Relaxed surfaces of KLaPd2 (Pmmn)

Miller indices refer to the conventional cell with roughly a = 4.1 Å, b = 4.6 Å, c = 13.0 Å. A slab's termination, or an adsorbate's site, needn't be the most stable one. Unless it was free, the lattice is the bulk crystal's, which may come from another functional.

A (001) slab (2 K, 2 La and 4 Pd atoms), relaxed in r2SCAN:
8
Lattice="4.2078 0 0 0 4.5592 0 0 0 24.837" pbc="T T F"
K 3.156 3.419 7.792
Pd 1.052 1.14 9.183
Pd 1.052 3.419 10.716
La 3.156 1.14 11.141
La 1.052 3.419 13.696
Pd 3.156 1.14 14.121
Pd 3.156 3.419 15.654
K 1.052 1.14 17.045
